Relaxed structures: P63/mmc Hf(10-10) on I4/mmm Ba2ZrS4(001)

3 cells of Hf(10-10) on 2 of Ba2ZrS4(001), with [0001] along [010]; the film is strained by +3.9% and −1.3% in the plane and −1.1% along its normal. The learned potential PET-MAD placed the film on the substrate, for up to three pairs of terminations. DFT then relaxed up to 6 Å on each side of the interface, with the rest of the substrate held and the rest of the film rigid, and the same atoms of each slab alone.

The interface (Ba12Hf30S24Zr6), relaxed in r2SCAN+rVV10:
72
Lattice="4.9585 0 0 0 9.917 0 0 0 50.4" pbc="T T F"
S 4.952 4.953 7.646
S 4.952 9.911 7.646
Ba 2.486 2.478 8.081
Ba 2.486 7.436 8.081
S 0.006 2.477 10.22
Zr 0.003 4.956 10.184
S 2.48 4.956 10.219
S 0.006 7.435 10.22
Zr 0.003 9.915 10.184
S 2.48 9.915 10.219
Ba 2.479 2.479 12.455
Ba 2.479 7.438 12.455
S 0 0 12.798
S 0 4.958 12.798
S 2.479 2.479 15.522
S 2.479 7.438 15.522
Ba 0 0 15.865
Ba 0 4.958 15.865
S 2.479 0 18.101
S 0 2.479 18.101
Zr 2.479 2.479 18.101
S 2.479 4.958 18.101
S 0 7.438 18.101
Zr 2.479 7.438 18.101
Ba 0 0 20.337
Ba 0 4.958 20.337
S 2.479 2.479 20.68
S 2.479 7.438 20.68
S 0 0 23.404
S 0 4.958 23.404
Ba 2.479 2.479 23.747
Ba 2.479 7.438 23.747
Zr 0.001 0.002 25.886
S 2.48 0.001 25.946
Zr 0.001 4.96 25.86
S 0.001 2.501 26.063
S 0.001 7.419 26.069
S 2.48 4.961 26.176
Ba 2.481 2.362 28.127
Ba 2.481 7.56 28.132
S 0.001 0.01 28.511
S 0.004 4.953 29.049
Hf 0.001 9.907 30.94
Hf 0.002 3.314 31.075
Hf 0.002 6.593 31.077
Hf 2.481 1.634 31.963
Hf 2.481 4.952 31.968
Hf 2.482 8.27 31.961
Hf 0.002 4.953 33.738
Hf 0.002 1.633 33.757
Hf 0.003 8.274 33.759
Hf 2.482 3.308 34.609
Hf 2.482 6.597 34.609
Hf 2.482 9.912 34.637
Hf 0.003 3.3 36.507
Hf 0.003 6.606 36.507
Hf 0.003 9.912 36.507
Hf 2.481 1.648 37.359
Hf 2.481 4.953 37.359
Hf 2.481 8.259 37.359
Hf 4.956 1.647 39.228
Hf 4.956 4.952 39.228
Hf 4.956 8.258 39.228
Hf 2.479 3.299 40.096
Hf 2.479 6.604 40.096
Hf 2.479 9.91 40.096
Hf 0.003 3.296 41.899
Hf 0.003 6.601 41.899
Hf 0.003 9.907 41.899
Hf 2.482 1.642 42.735
Hf 2.482 4.948 42.735
Hf 2.482 8.254 42.735

The strained slab of P63/mmc Hf(10-10) alone (Hf30), relaxed in r2SCAN+rVV10:
30
Lattice="4.9585 0 0 0 9.917 0 0 0 25.6" pbc="T T F"
Hf 0.006 3.304 6.997
Hf 0.006 6.611 6.997
Hf 0.007 9.914 6.997
Hf 2.485 1.651 7.801
Hf 2.485 4.957 7.802
Hf 2.485 8.262 7.801
Hf 0.005 1.651 9.642
Hf 0.005 4.956 9.642
Hf 0.005 8.262 9.642
Hf 2.484 3.304 10.476
Hf 2.484 6.609 10.476
Hf 2.484 9.915 10.475
Hf 0.006 3.303 12.374
Hf 0.006 6.608 12.374
Hf 0.006 9.914 12.374
Hf 2.485 1.65 13.226
Hf 2.485 4.955 13.226
Hf 2.485 8.261 13.226
Hf 0.001 1.649 15.096
Hf 0.001 4.955 15.096
Hf 0.001 8.26 15.096
Hf 2.482 3.301 15.964
Hf 2.482 6.606 15.964
Hf 2.482 9.912 15.964
Hf 0.006 3.298 17.766
Hf 0.006 6.604 17.766
Hf 0.006 9.909 17.766
Hf 2.486 1.644 18.602
Hf 2.486 4.95 18.602
Hf 2.486 8.256 18.602
